Relaxed structures: amorphous SiO2/HfO2 with an oxide layer of 75% Ce and 25% La

Each slab has the added oxide between SiO2 below and HfO2 above. Learned potentials melted, quenched and relaxed it. DFT then relaxed only its middle, for up to 12 steps.

A slab (Ce6Hf24La2O111Si24), relaxed in r2SCAN:
167
Lattice="10.5 0 0 0 10.5 0 0 0 29" pbc="T T F"
O 7.79 6.24 5.027
O 10.41 6.859 5.018
O 4.939 6.402 5.079
O 6.233 4.165 5.253
O 9.533 4.225 5.358
O 2.525 7.428 5.402
O 0.733 9.463 5.389
O 2.498 0.951 5.568
O 7.831 2.153 5.649
Si 6.339 5.727 5.583
Si 9.263 5.832 5.61
O 10.414 1.648 5.674
Si 0.988 7.881 5.738
O 5.089 1.95 5.811
Si 1.001 0.464 6.016
Si 6.422 2.822 6.12
Si 9.294 2.764 6.083
Si 3.802 6.824 6.194
Si 3.625 1.691 6.479
O 2.949 3.075 6.966
O 3.467 5.588 7.228
O 6.349 5.993 7.189
O 9.305 6.053 7.234
O 4.55 7.909 7.16
O 0.857 7.606 7.34
O 0.977 0.293 7.621
O 1.061 4.887 7.577
O 3.947 0.714 7.713
O 9.174 3.035 7.707
O 6.599 3.22 7.707
O 7.126 8.416 7.664
Si 2.572 4.368 7.84
Si 5.906 7.375 7.895
Si 0.24 6.236 7.97
O 9.079 9.995 8.353
O 6.504 0.295 8.457
Si 7.905 3.385 8.684
Si 7.565 9.588 8.683
Si 0.105 10.22 8.893
Si 4.99 0.573 8.973
O 7.921 4.922 9.223
O 2.77 4.081 9.4
O 5.471 7.173 9.425
O 10.23 6.19 9.56
O 0.766 8.878 9.598
O 4.639 9.75 9.82
O 4.947 1.832 10.008
O 8.089 2.433 9.98
O 0.086 0.776 10.122
O 7.514 9.202 10.219
Si 8.861 5.664 10.326
Si 4.71 8.255 10.379
O 3.157 7.851 10.494
Si 1.751 8.594 10.877
Si 2.484 3.73 10.956
O 8.031 6.825 11.131
O 1.883 2.262 11.159
Si 1.052 0.898 11.432
O 6.425 3.633 11.416
O 2.059 10.086 11.445
Si 5.158 2.558 11.457
Si 8.02 3.15 11.455
O 9 4.48 11.464
Si 7.38 8.286 11.526
O 1.573 4.878 11.608
O 3.969 3.701 11.659
O 5.712 8.087 11.681
O 1.127 7.543 11.967
Si 1.786 6.158 12.623
O 5.229 1.62 12.738
O 8.282 2.229 12.705
O 8.053 9.034 12.742
O 0.316 0.846 12.848
O 3.376 6.3 12.803
Ce 5.377 5.674 12.867
Ce 8.34 0.378 13.973
O 1.073 5.863 14.03
O 6.076 4.112 14.123
O 5.777 7.06 14.171
O 2.628 2.179 14.409
Hf 1.275 0.647 14.735
Ce 4.859 2.371 14.848
O 10.293 2.813 14.918
O 8.459 6.71 15.068
O 2.311 9.499 15.079
O 9.999 10.12 15.089
La 8.327 4.101 15.335
O 7.208 1.742 15.412
La 10.461 7.626 15.369
O 7.18 9.465 15.409
Ce 1.453 3.863 15.493
O 3.642 4.365 15.723
Hf 6.786 7.444 15.872
O 4.686 0.583 15.966
O 0.007 5.388 16.467
O 1.252 1.217 16.646
O 6.634 5.498 16.558
Hf 3.677 9.424 16.629
O 4.561 7.63 16.671
Ce 6.917 0.166 17.234
O 9.992 8.597 17.549
Ce 4.014 5.343 17.604
O 8.592 3.58 17.784
O 1.851 3.936 17.838
O 7.204 8.175 17.785
O 8.928 0.728 17.939
O 5.462 3.623 17.905
O 2.128 9.384 17.901
Hf 0.32 0.024 17.951
O 5.132 9.819 18.124
O 2.186 6.5 18.248
Hf 7.154 5.022 18.43
Hf 0.324 5.381 18.477
O 8.767 6.141 18.67
O 5.582 6.245 19.039
O 6.9 1.437 19.174
O 3.539 1.501 19.198
O 0.344 1.516 19.338
Hf 8.809 2.336 19.34
Hf 9.039 8.056 19.275
Hf 5.619 8.25 19.344
Hf 5.201 2.498 19.541
Hf 2.002 2.711 19.467
Hf 1.872 8.098 19.483
O 0.245 6.884 19.798
O 0.155 3.974 19.909
O 3.682 3.997 19.942
O 0.212 9.381 19.873
O 7.218 3.801 20.017
O 3.728 8.711 19.991
O 7.328 9.087 20.016
O 1.963 2.732 21.592
O 5.461 2.731 21.592
O 8.962 2.731 21.593
O 1.96 7.981 21.593
O 5.462 7.981 21.595
O 8.962 7.981 21.595
O 1.963 0.006 21.788
O 5.465 0.006 21.787
O 8.962 0.005 21.792
O 1.966 5.257 21.785
O 5.462 5.256 21.788
O 8.963 5.255 21.791
Hf 0.214 4.143 22.076
Hf 3.713 4.142 22.077
Hf 7.211 4.143 22.077
Hf 0.213 9.392 22.079
Hf 3.713 9.393 22.077
Hf 7.212 9.392 22.081
Hf 1.964 1.479 23.175
Hf 5.463 1.477 23.175
Hf 8.963 1.478 23.177
Hf 1.964 6.726 23.175
Hf 5.462 6.727 23.177
Hf 8.964 6.727 23.177
O 0.213 2.769 23.546
O 3.712 2.77 23.548
O 7.209 2.769 23.547
O 0.213 8.017 23.55
O 3.709 8.02 23.547
O 0.213 0.33 23.602
O 3.714 0.33 23.602
O 7.212 0.33 23.606
O 0.216 5.577 23.601
O 3.713 5.579 23.604
O 7.211 5.58 23.601
O 7.212 8.02 23.553

A slab (Ce6Hf24La2O111Si24), relaxed in r2SCAN:
167
Lattice="10.5 0 0 0 10.5 0 0 0 29" pbc="T T F"
O 7.074 5.351 5.005
O 8.519 3.264 5.076
O 4.987 6.878 5.165
O 9.658 9.838 5.197
O 0.181 1.954 5.345
O 5.812 2.971 5.444
O 0.359 4.674 5.357
O 2.232 6.563 5.435
O 10.15 7.222 5.368
O 7.643 7.976 5.446
O 3.707 4.437 5.48
Si 7.146 3.866 5.674
Si 6.57 6.749 5.656
Si 9.993 3.36 5.768
Si 3.713 6.039 5.828
Si 0.732 6.16 5.937
Si 9.18 8.419 5.873
Si 0.029 0.477 5.996
O 3.584 1.677 6.088
Si 4.358 3.107 6.177
O 1.559 10.446 6.205
Si 2.772 0.63 7.047
O 6.54 6.491 7.244
O 7.267 3.893 7.299
O 9.779 0.637 7.441
O 9.819 3.483 7.379
O 3.912 6.239 7.432
O 9.44 8.628 7.492
O 0.684 6.24 7.567
O 3.672 9.899 7.649
O 4.418 3.445 7.748
O 2.139 1.494 8.275
Si 8.556 4.02 8.253
Si 5.299 6.483 8.256
Si 9.726 9.904 8.517
O 8.817 5.601 8.576
O 5.198 7.965 8.896
Si 10.414 5.92 8.964
Si 4.106 9.149 9.039
Si 4.523 3.837 9.291
O 5.451 5.219 9.31
O 0.649 10.069 9.32
O 8.516 10.173 9.548
Si 1.383 1.003 9.628
O 8.516 3.197 9.628
O 2.793 8.478 9.705
O 0.264 4.589 9.854
O 0.412 7.164 9.904
O 3.121 4.219 9.994
O 4.763 10.3 9.967
O 4.935 2.448 10.071
O 0.316 2.013 10.242
Si 9.911 3.323 10.49
O 2.588 0.884 10.743
Si 1.792 7.637 10.65
Si 4.273 1.124 10.751
Si 8.324 10.17 11.182
O 2.59 6.384 11.267
Si 3.127 4.887 11.492
O 6.909 9.503 11.605
O 9.491 9.177 11.69
O 8.406 1.067 11.983
O 9.501 3.61 12.004
O 1.462 8.499 11.988
O 4.591 4.782 12.167
O 4.485 1.1 12.342
O 2.169 4.074 12.532
O 9.505 6.318 12.833
Ce 7.264 5.493 12.955
O 6.074 7.147 13.144
Ce 2.637 10.124 13.131
Hf 10.153 8.21 13.204
O 6.661 3.319 13.265
O 4.39 9.025 13.393
Hf 6.455 9.282 13.485
Ce 0.27 4.603 13.647
Hf 8.277 2.137 13.707
La 4.386 3.132 13.784
O 10.391 2.031 14.018
O 8.333 8.545 14.114
O 2.519 1.469 14.25
O 0.691 9.727 14.194
O 8.756 4.159 14.315
O 6.992 0.531 14.541
O 1.178 6.747 14.481
Si 1.149 1.971 15.023
Ce 4.267 7.376 15.047
O 7.288 5.968 15.083
O 4.085 5.188 15.202
O 1.433 3.513 15.424
O 6.009 8.41 15.48
O 2.856 9.011 15.53
O 8.219 2.365 15.844
Si 0.534 6.672 15.976
Hf 7.882 7.733 15.975
O 10.127 5.36 16.076
O 10.131 8.05 16.104
Hf 1.132 9.565 16.242
O 1.014 1.034 16.345
Hf 8.025 4.403 16.3
O 6.028 3.95 16.363
Hf 7.2 0.822 16.746
Si 4.655 4.722 16.714
O 1.612 6.684 17.206
O 7.781 9.298 17.177
O 4.93 6.195 17.398
O 7.963 6.36 17.448
O 5.403 0.184 17.488
O 3.55 3.861 17.465
La 1.319 4.159 17.788
O 8.913 0.638 17.971
O 7.014 2.287 18.205
O 8.998 4.204 18.214
O 1.455 9.514 18.24
O 0.633 2.372 18.949
O 9.642 7.859 19.132
Hf 8.443 9.443 19.114
O 3.874 8.274 19.194
Hf 5.131 9.955 19.23
Ce 8.648 2.295 19.323
Hf 8.722 6.042 19.268
O 6.507 8.277 19.298
Hf 1.451 0.688 19.41
Hf 5.193 6.691 19.373
Ce 1.76 7.39 19.406
O 3.282 5.821 19.847
O 3.376 0.308 19.926
O 0.122 5.528 19.862
O 6.845 5.513 19.932
O 10.185 0.013 20.025
O 6.98 0.169 19.959
O 1.61 1.508 21.575
O 5.115 1.504 21.575
O 8.613 1.507 21.578
O 1.61 6.758 21.577
O 5.115 6.755 21.572
O 8.616 6.756 21.572
O 1.613 4.229 21.771
O 5.113 4.227 21.765
O 8.614 4.228 21.774
O 1.612 9.48 21.774
O 5.114 9.476 21.768
O 8.612 9.479 21.769
Hf 3.364 0.092 22.057
Hf 6.863 0.094 22.059
Hf 10.361 0.094 22.061
Hf 3.363 5.343 22.056
Hf 6.864 5.342 22.055
Hf 10.364 5.344 22.06
Hf 1.613 2.756 23.161
Hf 5.113 2.757 23.158
Hf 8.613 2.756 23.164
Hf 1.612 8.007 23.162
Hf 5.114 8.005 23.158
Hf 8.612 8.005 23.158
O 3.363 1.46 23.529
O 6.864 1.462 23.534
O 10.363 1.462 23.535
O 3.365 6.709 23.53
O 6.864 6.711 23.528
O 10.361 6.711 23.535
O 3.364 3.902 23.583
O 6.859 3.904 23.585
O 10.364 3.904 23.588
O 3.364 9.151 23.584
O 6.862 9.153 23.585
O 10.36 9.154 23.586

A slab (Ce6Hf24La2O111Si24), relaxed in r2SCAN:
167
Lattice="10.5 0 0 0 10.5 0 0 0 29" pbc="T T F"
O 1.726 0.815 5.089
O 8.563 4.352 5.143
O 8.873 7.211 5.222
O 9.904 9.843 5.21
O 4.494 1.259 5.288
O 7.326 1.817 5.413
O 9.898 2.016 5.447
O 2.766 3.223 5.47
O 5.592 3.574 5.694
Si 0.227 0.651 5.751
Si 2.967 1.622 5.781
Si 8.563 2.838 5.828
Si 8.208 5.837 5.798
O 6.58 5.995 5.751
Si 5.797 2.002 5.956
O 1.761 5.754 5.975
Si 9.53 8.482 6.038
Si 2.728 4.519 6.424
Si 5.654 4.928 6.559
O 0.451 7.987 6.592
O 4.114 5.325 6.685
Si 1.43 6.865 7.126
O 8.553 8.902 7.251
O 0.432 0.506 7.367
O 2.876 1.287 7.375
O 8.455 3.114 7.442
O 8.64 5.703 7.369
O 5.712 1.647 7.527
O 4.444 9.756 7.554
O 2.188 3.916 7.839
O 2.737 7.598 7.756
O 6.353 4.644 8.006
Si 7.969 4.474 8.216
Si 5.356 0.343 8.39
Si 1.719 0.686 8.35
O 0.811 6.047 8.378
Si 3.494 8.817 8.456
Si 8.082 9.222 8.748
O 6.681 10.021 8.669
O 2.26 9.794 9.008
Si 1.769 4.884 9.099
O 1.054 1.538 9.501
O 7.631 7.93 9.644
O 9.105 10.107 9.623
O 8.44 4.62 9.738
O 4.284 8.319 9.738
O 4.669 0.876 9.754
O 3.03 5.525 9.905
O 1.145 3.948 10.261
Si 1.401 2.428 10.769
O 6.678 3.565 11.216
Ce 6.081 8.052 11.153
Si 4.155 0.927 11.307
O 2.796 1.859 11.328
Si 7.846 4.687 11.251
Si 3.472 5.45 11.51
La 2.344 8.355 11.509
O 4.489 6.68 11.687
Ce 9.243 10.477 11.721
O 0.216 2.219 11.848
O 7.274 6.09 11.816
O 0.46 9.622 11.772
O 4.018 9.949 11.893
O 4.204 4.093 11.963
O 5.226 1.702 12.248
O 9.018 4.228 12.29
O 7.263 9.657 12.273
Si 5.563 3.283 12.37
O 2.159 5.855 12.368
Si 9.994 3.165 13.005
O 9.124 1.899 13.627
O 5.412 7.991 13.657
O 6.185 3.688 13.779
O 2.598 8.236 13.756
O 0.522 3.862 13.995
O 10.181 7.393 13.958
La 6.973 6.034 14.344
O 9.523 10.017 14.433
Si 4.005 8.066 14.535
Ce 6.335 10.01 14.541
Ce 1.499 6.133 14.581
Si 9.607 1.071 15.007
O 7.789 8.238 14.955
Si 9.425 8.409 14.956
O 5.895 1.332 15.11
O 0.583 1.517 15.401
O 3.676 6.757 15.415
O 4.404 9.321 15.487
O 8.123 4.427 15.599
O 2.699 4.468 15.59
Hf 6.498 3.127 15.914
O 5.635 4.966 15.911
O 8.462 1.42 16.066
Hf 1.079 3.362 16.086
O 0.265 5.239 16.193
O 9.931 8.142 16.445
Hf 4.086 5.249 17.124
O 4.915 3.015 17.351
O 10.19 3.081 17.641
Ce 8.948 5.021 17.578
O 5.189 6.993 17.563
O 2.271 3.087 17.765
O 7.479 3.138 17.81
O 2.539 6.624 17.795
Ce 3.775 8.622 17.828
O 4.96 0.004 17.852
O 7.844 6.908 17.863
O 7.613 10.244 17.928
O 10.12 10.376 17.941
O 2.384 10.472 17.873
Hf 8.905 1.468 18.224
Hf 8.935 8.679 18.174
Hf 3.707 1.562 18.263
O 5.097 5.026 19.048
O 10.481 5.197 19.148
Hf 6.343 6.796 19.304
O 0.003 8.29 19.326
Hf 1.046 3.331 19.42
Hf 6.223 3.389 19.419
Hf 1.374 6.697 19.438
Hf 1.058 10.294 19.38
Hf 6.262 10.317 19.437
O 5.203 8.545 19.553
O 10.403 1.611 19.674
O 5.108 1.674 19.713
O 7.568 5.017 19.817
O 2.44 8.558 19.817
O 7.662 1.531 19.858
O 2.421 1.583 19.883
O 2.361 4.942 19.946
O 7.697 8.549 19.883
O 1.252 3.287 21.521
O 6.502 3.287 21.527
O 1.25 6.789 21.522
O 6.499 6.79 21.527
O 1.249 10.287 21.522
O 6.498 10.288 21.528
O 3.78 3.288 21.72
O 9.029 3.289 21.724
O 3.778 6.788 21.721
O 9.027 6.791 21.725
O 3.777 10.288 21.721
O 9.026 10.289 21.724
Hf 2.666 1.538 22.005
Hf 7.916 1.539 22.012
Hf 2.667 5.036 22.005
Hf 7.917 5.039 22.011
Hf 2.665 8.538 22.005
Hf 7.914 8.54 22.014
Hf 0.004 3.288 23.109
Hf 5.252 3.287 23.111
Hf 0.003 6.789 23.108
Hf 5.25 6.787 23.111
Hf 0.003 10.288 23.108
Hf 5.249 10.288 23.112
O 1.298 1.539 23.476
O 4.105 1.539 23.534
O 6.546 1.538 23.484
O 9.357 1.539 23.537
O 1.298 5.036 23.476
O 4.106 5.038 23.535
O 6.547 5.037 23.481
O 9.359 5.041 23.536
O 1.298 8.539 23.479
O 4.105 8.538 23.533
O 6.546 8.538 23.486
O 9.358 8.54 23.537

A slab (Ce6Hf24La2O111Si24), relaxed in r2SCAN:
167
Lattice="10.5 0 0 0 10.5 0 0 0 29" pbc="T T F"
O 9.453 1.031 5.069
O 2.692 1.472 5.081
O 0.976 9.902 5.061
O 3.265 4.152 5.304
O 4.354 6.725 5.327
O 9.105 8.671 5.268
O 3.424 9.337 5.254
O 8.498 3.562 5.451
Si 9.963 10.041 5.58
O 0.69 3.065 5.699
O 5.934 4.643 5.739
Si 2.359 10.477 5.676
Si 2.338 2.895 5.832
O 8.193 6.123 5.795
Si 9.647 2.476 5.864
Si 4.397 5.188 5.942
Si 4.208 8.184 6.074
Si 7.524 4.675 6.179
Si 8.807 7.499 6.401
O 5.645 8.907 6.353
O 9.979 10.101 7.203
O 2.252 0.192 7.308
O 10.143 7.243 7.264
O 9.347 2.107 7.427
O 2.799 2.696 7.388
O 3.351 7.867 7.427
O 3.961 5.355 7.51
O 7.769 8.031 7.508
Si 6.704 9.219 7.538
O 7.481 0.161 7.554
O 7.533 4.379 7.765
Si 9.003 0.622 7.984
Si 2.952 1.328 8.253
Si 3.072 6.487 8.263
O 1.5 6.109 8.396
O 4.458 0.77 8.517
Si 0.035 6.566 8.695
O 9.632 5.273 8.908
O 5.817 9.118 8.931
Si 8.146 4.692 9.242
O 9.178 0.342 9.544
Si 4.755 10.107 9.63
O 2.175 1.476 9.671
O 3.292 6.783 9.847
O 8.168 3.188 9.904
O 0.442 7.315 10.148
O 3.215 9.636 10.069
O 7.58 5.712 10.36
Si 2.234 0.263 10.758
Si 1.936 6.775 10.785
O 5.343 0.138 11.051
Si 9.655 0.231 11.065
O 0.732 10.344 11.138
O 1.697 5.227 11.223
Si 8.632 3.062 11.442
O 9.726 4.272 11.594
O 9.379 1.67 11.745
O 8.802 9.619 11.899
O 2.305 7.681 12.062
O 2.986 0.706 12.151
Si 0.673 4.621 12.314
Ce 8.392 6.34 12.383
Si 4.545 0.187 12.478
O 7.423 3.365 12.454
O 6.937 7.376 13.029
O 1.143 3.365 13.135
O 4.343 9.152 13.059
O 0.179 5.836 13.289
Si 3.083 8.118 13.409
O 5.278 1.083 13.54
Si 8.872 9.595 13.543
Si 7.088 3.771 14.033
O 9.414 8.11 14.004
O 10.038 0.09 14.056
O 5.603 4.376 14.129
O 8.265 4.896 14.307
O 3.767 6.99 14.314
O 2.016 8.998 14.258
La 1.49 1.483 14.443
O 7.617 9.97 14.458
O 7.262 2.428 14.956
La 5.928 8.231 15.012
Hf 0.431 8.571 15.306
Ce 10.487 4.846 15.366
O 3.332 1.142 15.478
Hf 5.206 1.397 15.551
O 1.994 4.175 15.626
Ce 4.122 5.015 15.688
O 10.164 2.621 15.784
Ce 8.677 1.094 16.062
O 0.665 6.824 16.179
O 5.097 3.192 16.439
O 5.591 6.448 16.359
O 0.348 10.167 16.39
O 5.785 10.177 16.364
O 9.832 4.987 17.633
O 7.216 1.641 17.729
O 9.78 1.215 18.027
O 4.427 4.943 18.119
O 7.019 8.299 18.139
O 9.744 8.357 18.061
O 1.871 1.249 18.233
Ce 0.647 3.116 18.214
O 6.987 4.873 18.236
O 4.476 8.311 18.154
O 1.774 8.364 18.213
O 4.725 1.31 18.292
O 1.818 5.021 18.251
Hf 5.655 3.212 18.432
Hf 0.491 6.664 18.385
Hf 5.714 6.611 18.475
Hf 5.62 9.94 18.45
Hf 0.535 10.026 18.508
Ce 8.361 1.379 19.698
O 9.559 3.286 19.729
Hf 8.329 4.891 19.704
Hf 8.38 8.317 19.659
Hf 3.201 1.335 19.756
Hf 3.114 4.913 19.781
O 9.515 6.542 19.814
Hf 3.107 8.329 19.755
O 4.25 3.165 19.914
O 4.279 6.608 20.005
O 4.241 10.046 19.99
O 9.564 9.999 19.957
O 6.948 10.061 20.074
O 1.763 3.113 20.168
O 6.947 3.147 20.168
O 6.99 6.628 20.177
O 1.695 6.653 20.187
O 1.741 10.095 20.212
O 2.854 1.365 21.866
O 8.105 1.364 21.868
O 2.854 4.859 21.864
O 8.103 4.861 21.869
O 2.852 8.364 21.862
O 8.101 8.362 21.867
O 0.326 1.368 22.062
O 5.576 1.36 22.056
O 0.324 4.863 22.06
O 5.575 4.857 22.061
O 0.324 8.364 22.062
O 5.574 8.358 22.058
Hf 6.694 3.109 22.349
Hf 1.438 6.613 22.346
Hf 6.689 6.609 22.35
Hf 1.44 10.115 22.348
Hf 6.691 10.11 22.349
Hf 1.444 3.115 22.35
Hf 4.108 1.359 23.45
Hf 4.105 4.856 23.45
Hf 4.103 8.358 23.447
Hf 9.357 1.364 23.453
Hf 9.356 4.861 23.453
Hf 9.353 8.362 23.452
O 2.813 3.113 23.826
O 8.062 3.112 23.826
O 2.809 6.614 23.817
O 8.058 6.615 23.824
O 2.81 10.11 23.821
O 8.059 10.113 23.824
O 0.005 3.115 23.879
O 5.255 3.106 23.875
O 0.001 6.611 23.875
O 5.25 6.607 23.873
O 0.001 10.114 23.874
O 5.252 10.109 23.871

A slab (Ce6Hf24La2O111Si24), relaxed in r2SCAN:
167
Lattice="10.5 0 0 0 10.5 0 0 0 29" pbc="T T F"
O 9.097 1.572 5.047
O 8.231 4.339 5.135
O 7.171 6.848 5.137
O 8.261 9.441 5.192
O 0.413 10.182 5.436
Si 9.341 0.075 5.698
Si 8.939 3.014 5.838
O 5.529 4.785 5.807
Si 7.1 5.345 5.817
Si 7.196 8.347 5.824
O 5.653 8.899 5.842
O 3.192 10.084 5.788
O 5.599 0.946 6.021
O 10.487 3.394 6.349
O 2.897 3.779 6.26
Si 4.717 10.113 6.408
Si 1.708 10.411 6.419
O 1.726 1.472 6.858
O 7.702 2.66 6.862
Si 1.526 3.075 6.923
Si 4.393 4.19 6.865
Si 6.295 1.896 7.159
O 9.164 0.213 7.315
O 7.541 5.536 7.377
O 7.702 8.119 7.354
O 5.116 2.912 7.561
O 1.435 9.415 7.676
O 0.74 6.88 7.857
O 4.487 10.1 8.017
O 4.138 5.215 8.098
Si 7.386 6.855 8.32
O 6.744 0.899 8.351
O 1.603 3.578 8.457
Si 8.28 0.438 8.636
O 9.83 4.882 8.628
Si 1.407 8.155 8.617
O 5.848 6.997 8.819
Si 10.194 6.463 9.127
O 2.924 8.204 9.244
O 8.983 1.725 9.318
Si 4.972 5.735 9.442
O 8.603 6.884 9.39
Si 3.933 9.502 9.368
Si 0.522 4.239 9.49
O 0.331 8.057 9.847
O 8.189 9.736 9.768
O 0.842 0.793 9.921
O 3.288 0.256 10.122
O 5.67 4.395 10.07
O 0.787 5.689 10.283
O 5.129 9.088 10.321
Si 10.116 1.705 10.429
O 0.127 3.216 10.664
O 4.502 6.542 10.848
Si 1.98 0.429 10.998
Si 7.918 9.161 11.28
Si 5.266 7.918 11.4
Si 5.981 3.653 11.499
O 6.882 7.851 11.527
O 7.137 2.564 11.555
O 9.665 1.046 11.812
O 2.212 1.692 12.014
O 9.223 8.493 12.023
O 1.593 9.712 11.976
O 4.573 3.043 12.145
Ce 0.935 7.516 12.148
O 7.306 10.281 12.293
O 6.325 4.89 12.542
O 4.576 8.395 12.806
Si 3.513 2.073 12.936
Hf 8.171 1.531 13.025
O 1.751 6.027 13.201
O 4.168 0.616 13.317
O 8.709 5.714 13.738
O 10.101 2.266 13.92
Si 7.352 4.849 13.86
Si 4.184 9.57 13.921
Ce 0.598 0.458 14.003
O 2.878 2.982 14.109
O 0.217 8.336 14.097
O 7.516 3.22 14.164
Ce 8.512 8.345 14.236
O 8.892 0.015 14.3
Ce 4.21 5.023 14.314
O 2.717 9.169 14.472
La 0.22 4.499 14.73
O 6.352 5.455 14.987
O 5.241 9.521 15.157
O 3.536 6.308 15.62
O 4.623 3.583 15.913
O 0.592 10.124 15.946
Hf 1.538 8.275 15.952
O 0.574 6.542 16.11
O 8.84 8.471 16.245
O 3.266 0.81 16.432
O 9.13 4.174 16.381
O 1.187 3.112 16.462
La 6.961 3.118 16.63
Hf 3.078 2.736 16.867
O 8.702 1.46 17.019
Hf 4.534 9.892 17.016
O 3.104 8.411 17.325
Hf 9.574 10.227 17.424
O 5.669 0.982 17.749
Hf 10.023 3.024 17.839
O 6.096 4.913 17.923
Ce 4.472 6.361 17.863
Ce 9.743 6.726 17.914
O 5.721 8.33 17.941
O 0.645 8.524 17.916
O 3.07 4.619 18.074
O 0.372 1.128 18.247
O 0.3 4.894 18.333
O 8.534 9.206 18.782
O 3.328 2.19 18.865
O 8.358 3.552 18.876
O 8.178 6.524 19.287
O 3.298 10.211 19.36
O 3.121 6.735 19.522
Hf 2.027 8.476 19.503
Hf 5.046 1.269 19.573
Hf 1.808 5.027 19.609
Hf 6.939 8.333 19.578
Hf 1.738 1.186 19.682
Hf 7.044 4.777 19.668
O 0.914 3.083 20.037
O 0.683 6.743 20.038
O 5.804 3.063 20.116
O 5.838 6.553 20.101
O 0.795 9.963 20.197
O 5.922 10.036 20.165
O 1.92 1.318 21.76
O 7.172 1.326 21.767
O 1.922 4.822 21.762
O 7.172 4.816 21.767
O 1.921 8.32 21.765
O 7.171 8.32 21.766
O 4.644 1.322 21.956
O 9.893 1.32 21.956
O 4.644 4.82 21.96
O 9.894 4.822 21.958
O 4.645 8.32 21.961
O 9.893 8.321 21.959
Hf 0.508 3.071 22.242
Hf 0.509 6.572 22.248
Hf 5.758 6.569 22.25
Hf 0.509 10.071 22.246
Hf 5.758 10.072 22.247
Hf 5.761 3.071 22.252
Hf 3.172 1.319 23.346
Hf 3.172 4.818 23.348
Hf 3.173 8.319 23.349
Hf 8.423 8.32 23.35
Hf 8.424 1.32 23.35
Hf 8.424 4.819 23.351
O 1.878 3.071 23.715
O 7.129 3.074 23.73
O 1.878 6.571 23.723
O 7.129 6.572 23.723
O 1.878 10.075 23.721
O 7.129 10.074 23.721
O 4.319 3.068 23.774
O 9.572 3.069 23.771
O 4.32 6.569 23.774
O 9.57 6.57 23.774
O 4.319 10.07 23.771
O 9.57 10.071 23.774
